Relaxed structures from a DFT study of one Ti atom on free-standing graphene with a divacancy whose 4 rim atoms are replaced by O

They can include metastable forms and reference structures, such as a clean host or a free molecule. Learned potentials proposed many of the starting structures, and made any amorphous part.

A slab (C66O4Ti, net moment 2 μB), relaxed in r2SCAN+rVV10:
71
Lattice="14.7285 0 0 -7.3642 12.7552 0 0 0 14" pbc="T T F"
O -0.538 1.807 6.115
O 5.556 12.361 6.122
O 1.875 0.433 6.2
C 4.293 0.387 6.22
C 6.762 0.372 6.228
C 9.232 0.358 6.234
C 11.754 1.746 6.172
C 1.873 1.805 6.207
C 4.321 1.809 6.225
C 6.781 1.788 6.231
C 9.254 1.778 6.226
C 0.668 2.51 6.198
C 3.093 2.517 6.222
C 5.548 2.5 6.231
C 8.016 2.49 6.23
C 10.491 2.476 6.21
C -1.798 3.932 6.237
C 0.649 3.921 6.217
C 3.091 3.926 6.229
C 5.55 3.919 6.234
C 8.013 3.906 6.23
C 10.476 3.896 6.225
C -0.584 4.643 6.218
C 1.865 4.631 6.228
C 4.324 4.628 6.234
C 6.779 4.619 6.235
C 9.241 4.612 6.231
C 11.696 4.625 6.232
C -3.047 6.048 6.228
C 4.317 6.04 6.237
C 6.77 6.033 6.237
C 9.231 6.033 6.234
C -0.596 6.053 6.219
C 1.857 6.052 6.229
C 5.543 6.74 6.238
C 7.998 6.745 6.236
C -1.829 6.766 6.224
C 0.63 6.761 6.222
C 3.084 6.752 6.234
C 10.448 6.757 6.229
C -4.291 8.179 6.226
C -1.84 8.187 6.223
C 0.621 8.174 6.223
C 3.077 8.165 6.233
C 5.535 8.159 6.234
C 7.983 8.152 6.231
C -3.078 8.903 6.223
C -0.613 8.887 6.222
C 1.849 8.872 6.225
C 4.312 8.868 6.234
C 6.756 8.862 6.229
C 9.2 8.888 6.224
C -5.562 10.284 6.216
C -3.105 10.326 6.221
C -0.621 10.299 6.224
C 1.85 10.289 6.223
C 4.318 10.277 6.224
C 6.763 10.275 6.214
C -1.859 11.013 6.223
C 0.615 11 6.226
C 3.077 10.983 6.224
C 5.55 10.966 6.205
O 7.952 10.959 6.208
C -4.367 11.054 6.215
C -1.839 12.425 6.223
C 0.628 12.414 6.23
C 3.086 12.391 6.242
C -4.298 12.474 6.212
C 11.685 0.326 6.268
C 12.95 2.517 6.265
Ti 13.2 0.917 7.885

A slab (C66O4Ti, net moment 2 μB), relaxed in r2SCAN+rVV10:
71
Lattice="14.7285 0 0 -7.3642 12.7552 0 0 0 14" pbc="T T F"
O 12.472 0.026 5.991
Ti 6.41 12.503 7.133
C 11.753 0.376 7.25
C 9.257 0.343 7.518
O 1.812 0.396 7.524
C 9.236 1.768 7.513
C 11.708 1.81 7.451
C 10.46 2.493 7.526
C 3.133 12.395 7.481
C 6.758 0.348 7.581
C 4.265 0.355 7.595
O -0.62 1.798 7.602
C 1.825 1.78 7.598
C 4.29 1.777 7.59
C 6.761 1.762 7.574
C 0.628 2.49 7.622
C 3.059 2.481 7.619
C 5.522 2.466 7.598
C 7.999 2.464 7.563
C 12.878 2.542 7.564
C -1.823 3.928 7.634
C 5.523 3.883 7.647
C 7.991 3.88 7.621
C 10.451 3.9 7.607
C 9.214 4.596 7.643
C 11.667 4.62 7.638
C -0.615 10.284 7.642
C -1.862 10.991 7.633
C 0.629 10.986 7.617
C 3.114 10.987 7.633
C -4.319 12.431 7.614
C -1.85 12.401 7.606
C 0.641 12.4 7.577
C 0.615 3.904 7.66
C 3.061 3.891 7.664
C -0.599 4.634 7.673
C 1.841 4.605 7.682
C 4.298 4.589 7.683
C 6.757 4.582 7.668
C -3.061 6.038 7.677
C -0.605 6.041 7.695
C 1.84 6.026 7.712
C 4.294 6 7.735
C 6.754 5.991 7.74
C 9.218 6.002 7.701
C 0.622 6.747 7.71
C 3.07 6.723 7.739
C 10.435 6.735 7.698
C -1.84 6.753 7.691
C -4.295 8.152 7.714
C -1.843 8.169 7.688
C 0.621 8.163 7.705
C -3.083 8.879 7.69
C -0.612 8.873 7.679
C 1.854 8.863 7.715
C -3.108 10.3 7.668
C 1.869 10.282 7.658
C -4.378 11.02 7.688
C 5.523 6.693 7.773
C 7.989 6.696 7.759
C 3.071 8.136 7.755
C 5.521 8.104 7.83
C 7.989 8.089 7.823
C 4.304 8.837 7.811
C 9.195 8.85 7.778
C -5.555 10.241 7.79
C 4.332 10.248 7.794
C 6.765 8.767 7.868
C 6.742 10.152 7.929
C 5.59 10.891 7.905
O 7.94 10.897 8.009

A slab (C66O4Ti, net moment 2 μB), relaxed in r2SCAN+rVV10:
71
Lattice="14.7285 0 0 -7.3642 12.7552 0 0 0 14" pbc="T T F"
O 12.595 0.333 5.733
O 1.929 0.356 6.743
C 1.886 1.779 6.75
C 0.641 2.325 6.679
C 11.656 0.495 6.765
C 4.314 0.343 6.903
C 4.322 1.767 6.89
C 6.753 1.761 6.949
C 3.106 2.466 6.858
C 5.533 2.473 6.928
C 0.608 3.767 6.913
C 3.074 3.877 6.89
C 5.523 3.893 6.949
C 1.827 4.546 6.92
C 4.298 4.594 6.937
C -4.274 12.42 6.883
C 3.114 12.423 6.888
C 6.767 0.342 6.956
Ti 13.835 0.3 7.037
C 9.229 0.358 6.962
C 9.182 1.784 6.978
C 7.965 2.482 6.978
C 7.967 3.904 7.026
C 6.745 4.605 7.002
C 1.844 5.983 6.982
C 4.3 6.009 6.984
C 6.748 6.017 7.038
C 0.626 6.698 7.023
C 3.074 6.716 6.991
C 5.525 6.718 7.032
C 0.639 8.127 7.014
C 3.094 8.145 7.013
C -0.59 8.842 7.025
C 1.869 8.851 6.999
C -3.071 10.276 7.01
C -0.589 10.259 6.987
C 1.893 10.279 6.967
C -4.33 11.003 6.992
C -1.831 10.968 6.98
C 0.647 10.975 6.962
C 3.135 11.004 6.954
C -1.823 12.382 6.95
C 0.64 12.393 6.968
C 10.366 2.535 7.102
C 9.186 4.626 7.106
C -3.06 6.02 7.148
C -0.598 5.965 7.108
C 9.207 6.032 7.101
C -1.823 6.709 7.131
C 7.981 6.724 7.074
C 10.441 6.734 7.108
C -4.277 8.149 7.081
C -1.819 8.133 7.074
C 5.534 8.134 7.08
C 7.992 8.121 7.095
C 6.775 8.809 7.113
C -3.054 8.857 7.06
C 4.331 8.873 7.065
C 9.216 8.852 7.092
C -5.532 10.25 7.084
C 4.392 10.31 7.093
C 11.561 1.857 7.188
C 10.401 3.935 7.179
C -0.605 4.529 7.161
C 11.648 4.608 7.23
C 6.765 10.2 7.199
O 7.993 10.903 7.186
C 5.657 10.994 7.248
C -1.862 3.878 7.381
C 12.709 2.493 7.66
O 13.599 1.705 8.267

A slab (C66O4Ti, net moment 2 μB), relaxed in r2SCAN+rVV10:
71
Lattice="14.7285 0 0 -7.3642 12.7552 0 0 0 14" pbc="T T F"
O -0.201 1.033 5.744
Ti -0.333 0.924 7.356
C 12.893 2.408 7.802
C 11.657 1.748 7.93
C -1.829 3.821 7.905
C 11.583 0.338 7.987
C 10.42 2.468 8
C 10.436 3.887 7.988
C -0.598 4.572 7.992
C 9.208 4.616 8.027
C 11.67 4.579 7.963
C -3.072 6.011 7.986
C -0.618 5.994 8.026
C 9.202 6.034 8.018
C -1.85 6.726 8.002
C 10.427 6.742 7.998
C 7.972 6.757 8.041
C -4.314 8.171 8.004
C -1.863 8.151 8.024
C 7.952 8.167 8.017
C -3.099 8.884 8.019
C 6.729 8.878 8.033
C 9.175 8.898 7.999
C -5.583 10.295 8.001
C -3.124 10.31 8.046
C 6.717 10.295 8.006
C 5.503 10.978 8.016
O 7.919 10.988 7.963
C -4.382 11.051 8.047
C 3.042 12.39 8.04
O 5.464 12.388 8
C 6.736 0.363 8.115
C 9.178 0.359 8.06
C 6.761 1.785 8.134
C 9.196 1.771 8.054
C 0.725 2.476 8.133
C 7.976 2.492 8.094
C 0.649 3.885 8.116
C 7.982 3.912 8.082
C 6.76 4.63 8.125
C 6.749 6.046 8.095
C 0.603 6.725 8.09
C 5.524 6.754 8.116
C 0.591 8.143 8.082
C 3.051 8.16 8.111
C 5.509 8.17 8.078
C -0.638 8.858 8.056
C 1.818 8.853 8.095
C 4.281 8.867 8.084
C -0.644 10.278 8.07
C 1.817 10.27 8.08
C 4.274 10.279 8.053
C -1.881 10.998 8.074
C 0.582 10.983 8.08
C 3.038 10.966 8.064
C -1.857 12.41 8.113
C 0.592 12.403 8.086
C -4.302 12.471 8.112
C 4.286 0.382 8.151
O 1.896 0.454 8.171
C 4.339 1.81 8.213
C 1.932 1.87 8.224
C 5.548 2.506 8.185
C 3.098 3.941 8.24
C 5.539 3.927 8.185
C 1.856 4.624 8.192
C 4.318 4.642 8.209
C 1.84 6.037 8.151
C 4.301 6.052 8.166
C 3.065 6.748 8.151
C 3.147 2.533 8.256

A slab (C66O4Ti, net moment 2 μB), relaxed in r2SCAN+rVV10:
71
Lattice="14.7285 0 0 -7.3642 12.7552 0 0 0 14" pbc="T T F"
O -0.137 1.643 5.758
C 0.739 2.42 6.401
C 11.563 0.435 6.742
C 0.61 3.845 6.7
O 1.916 0.401 6.764
C 1.925 1.784 6.758
C -0.623 4.571 6.86
C 1.824 4.588 6.874
C -0.621 6 6.917
C 0.604 6.729 6.946
C 4.284 0.363 7.028
C 9.172 0.37 7.023
Ti 13.471 0.724 6.987
C 4.303 1.789 7.044
C 9.148 1.791 7
C 11.551 1.831 6.985
C 3.097 2.498 6.973
C 7.932 2.498 7.032
C 10.337 2.533 7.002
C -1.875 3.893 7.03
C 3.062 3.91 6.954
C 7.944 3.916 7.034
C 10.387 3.934 7.023
C 4.281 4.619 7.021
C 6.722 4.621 7.043
C 9.167 4.635 7.024
C 11.629 4.625 6.992
C -3.086 6.036 6.963
C 1.826 6.017 6.956
C 4.279 6.032 7.038
C 6.726 6.032 7.038
C 9.185 6.04 7.005
C -1.85 6.732 6.967
C 3.054 6.74 7.029
C 7.958 6.736 7.019
C 10.416 6.748 6.98
C 7.966 8.132 7.038
C -4.304 8.163 6.997
C -1.849 8.154 6.999
C 0.61 8.151 7.017
C -3.085 8.875 7.011
C -0.621 8.861 7.018
C 9.19 8.862 7.043
C -3.107 10.296 7.028
C -0.622 10.278 7.041
C -4.367 11.023 7.031
C -1.866 10.987 7.041
C -4.3 12.444 6.958
C 3.053 12.431 6.965
C 6.727 0.359 7.076
C 6.724 1.779 7.063
C 5.509 2.494 7.065
C 5.502 3.912 7.05
C 5.504 6.737 7.061
C 5.509 8.148 7.117
C 3.066 8.165 7.09
C 6.749 8.822 7.103
C 1.838 8.867 7.088
C -5.564 10.256 7.107
C 1.857 10.292 7.108
C 0.608 10.99 7.064
C -1.858 12.4 7.063
C 0.593 12.409 7.071
C 12.767 2.518 7.224
C 4.302 8.882 7.175
C 3.092 11.01 7.154
C 6.78 10.197 7.299
C 4.337 10.307 7.327
O 7.974 10.896 7.297
C 5.632 10.913 7.626
O 5.86 12.078 8.242

A slab (C66O4Ti, net moment 2 μB), relaxed in r2SCAN+rVV10:
71
Lattice="14.7285 0 0 -7.3642 12.7552 0 0 0 14" pbc="T T F"
C 6.734 4.585 5.85
C 4.273 6.003 5.821
C 6.732 5.994 5.8
C 9.199 6.007 5.84
C 3.053 6.726 5.839
C 5.503 6.694 5.784
C 7.967 6.697 5.8
C 3.056 8.142 5.849
C 5.5 8.101 5.764
C 7.966 8.092 5.782
C 4.288 8.835 5.816
C 6.744 8.763 5.75
C 9.176 8.851 5.84
C 6.71 10.146 5.787
O 7.919 10.885 5.836
C 0.608 2.5 5.949
C 3.04 2.488 5.935
C 5.499 2.472 5.929
C 7.97 2.472 5.942
C -1.845 3.925 5.92
C 0.599 3.914 5.913
C 3.043 3.898 5.893
C 5.503 3.886 5.877
C 7.967 3.886 5.886
C 10.428 3.904 5.908
C -0.614 4.64 5.901
C 1.825 4.614 5.888
C 4.277 4.593 5.86
C 9.194 4.601 5.873
C 11.643 4.626 5.901
C -3.081 6.04 5.882
C -0.622 6.046 5.891
C 1.823 6.032 5.869
C 10.418 6.739 5.859
C -1.856 6.759 5.892
C 0.606 6.754 5.885
C -4.312 8.158 5.868
C -1.859 8.173 5.91
C 0.607 8.171 5.907
C -3.101 8.885 5.909
C -0.626 8.878 5.931
C 1.841 8.87 5.907
C -5.587 10.245 5.882
C 4.324 10.25 5.894
C -3.127 10.304 5.94
C 5.582 10.888 5.88
C -4.397 11.023 5.94
O 1.808 0.403 6.008
C 4.246 0.36 5.976
C 6.739 0.353 5.98
C 9.234 0.359 6.019
O -0.632 1.828 5.968
C 1.807 1.789 5.961
C 4.267 1.784 5.954
C 6.739 1.768 5.954
C 9.215 1.773 5.983
C 11.679 1.785 6.039
C 10.437 2.496 5.965
C 12.863 2.554 5.976
C -0.626 10.292 5.965
C 1.864 10.293 5.972
C -1.879 10.996 5.966
C 0.614 10.994 5.99
C 3.106 10.987 6.009
C -4.343 12.442 5.977
C -1.87 12.405 5.976
C 0.622 12.41 5.998
C 3.14 12.429 6.084
C 11.725 0.386 6.18
Ti 6.397 12.588 6.637
O 6.368 12.438 8.25

A slab (C66O4Ti), relaxed in r2SCAN+rVV10:
71
Lattice="14.7285 0 0 -7.3642 12.7552 0 0 0 14" pbc="T T F"
C 4.296 6.033 6.43
C 3.059 6.747 6.43
C 5.537 2.496 6.542
C 3.076 3.932 6.473
C 5.535 3.913 6.49
C 7.999 3.895 6.54
C 1.849 4.641 6.473
C 4.31 4.627 6.451
C 6.764 4.608 6.5
C 6.751 6.019 6.493
C -0.626 6.054 6.542
C 1.834 6.056 6.451
C 5.521 6.724 6.455
C 7.98 6.726 6.547
C 0.603 6.761 6.49
C 5.505 8.14 6.481
C 0.591 8.172 6.5
C 3.045 8.154 6.455
C 4.279 8.848 6.481
C -0.645 8.886 6.54
C 1.819 8.867 6.493
C 1.817 10.285 6.547
C 4.282 0.392 6.634
C 6.745 0.371 6.572
C 9.211 0.352 6.595
C 4.313 1.808 6.588
C 6.768 1.785 6.558
C 9.239 1.77 6.59
C 1.865 1.864 6.644
C 3.09 2.531 6.555
C 8.005 2.483 6.559
C 10.48 2.462 6.612
C 0.664 2.557 6.643
C -1.82 3.915 6.633
C 10.46 3.883 6.589
C 0.629 3.952 6.554
C -0.609 4.649 6.587
C 9.224 4.596 6.559
C 11.673 4.617 6.593
C -3.069 6.037 6.571
C 9.211 6.016 6.56
C 10.423 6.743 6.573
C -1.857 6.764 6.558
C 7.964 8.131 6.596
C -4.319 8.163 6.595
C -1.87 8.184 6.559
C 6.726 8.828 6.566
C -3.105 8.897 6.591
C 9.174 8.865 6.64
C 4.264 10.249 6.565
C -3.126 10.318 6.613
C -0.65 10.297 6.559
C -1.885 11.011 6.59
C 0.586 10.996 6.56
C 3.041 10.973 6.596
C -1.856 12.428 6.593
C 0.61 12.409 6.573
C 3.072 12.388 6.639
C 11.644 0.328 6.705
C 11.747 1.731 6.674
C 12.91 2.522 6.699
C 6.691 10.223 6.658
C -5.556 10.258 6.707
C 5.49 10.916 6.658
C -4.393 11.049 6.676
C -4.289 12.452 6.701
O 1.864 0.478 6.883
O -0.537 1.863 6.877
O 7.892 10.916 6.896
O 5.489 12.303 6.897
Ti -0.003 0.015 7.57

A slab (C66O4), relaxed in r2SCAN+rVV10:
70
Lattice="14.7285 0 0 -7.3642 12.7552 0 0 0 14" pbc="T T F"
C 11.682 0.298 6.996
O 1.856 0.406 6.995
C 4.271 0.367 6.99
C 6.746 0.354 6.983
C 9.219 0.35 6.986
C 11.745 1.722 6.995
O -0.578 1.811 7.003
C 1.838 1.785 6.997
C 4.294 1.793 6.985
C 6.76 1.772 6.978
C 9.237 1.761 6.983
C 0.625 2.485 7.002
C 3.064 2.495 6.993
C 5.522 2.483 6.981
C 7.993 2.474 6.979
C 10.484 2.45 6.99
C 12.947 2.488 7.002
C -1.819 3.883 7.008
C 0.627 3.902 7.008
C 3.069 3.908 6.998
C 5.527 3.901 6.986
C 7.989 3.89 6.986
C 10.457 3.874 6.998
C -0.596 4.616 7.013
C 1.848 4.613 7.007
C 4.302 4.608 6.995
C 6.757 4.602 6.989
C 9.218 4.595 6.996
C 11.67 4.595 7.009
C -3.068 6.02 7.017
C -0.613 6.026 7.02
C 1.838 6.031 7.013
C 4.295 6.023 7.003
C 6.749 6.017 6.999
C 9.209 6.014 7.007
C -1.848 6.742 7.022
C 0.613 6.739 7.019
C 3.066 6.733 7.011
C 5.524 6.725 7.004
C 7.974 6.73 7.007
C 10.43 6.735 7.017
C 3.06 8.147 7.013
C 5.514 8.143 7.01
C 7.958 8.139 7.014
C -4.308 8.16 7.021
C -1.856 8.16 7.022
C 0.604 8.154 7.018
C 4.292 8.848 7.011
C -3.096 8.881 7.021
C -0.627 8.865 7.018
C 1.834 8.854 7.013
C 6.735 8.854 7.013
C 9.181 8.872 7.019
C -5.585 10.267 7.016
C -3.122 10.305 7.013
C -0.632 10.282 7.007
C 1.839 10.272 7.005
C 4.298 10.261 7.008
C 6.737 10.27 7.012
O 7.94 10.944 7.015
C -4.384 11.034 7.01
C -1.875 10.995 7.004
C 0.601 10.984 6.999
C 3.068 10.962 7.002
C 5.524 10.97 7.008
O 5.506 12.349 7.005
C -1.857 12.405 6.991
C 0.616 12.401 6.987
C 3.091 12.388 6.994
C -4.321 12.458 6.999
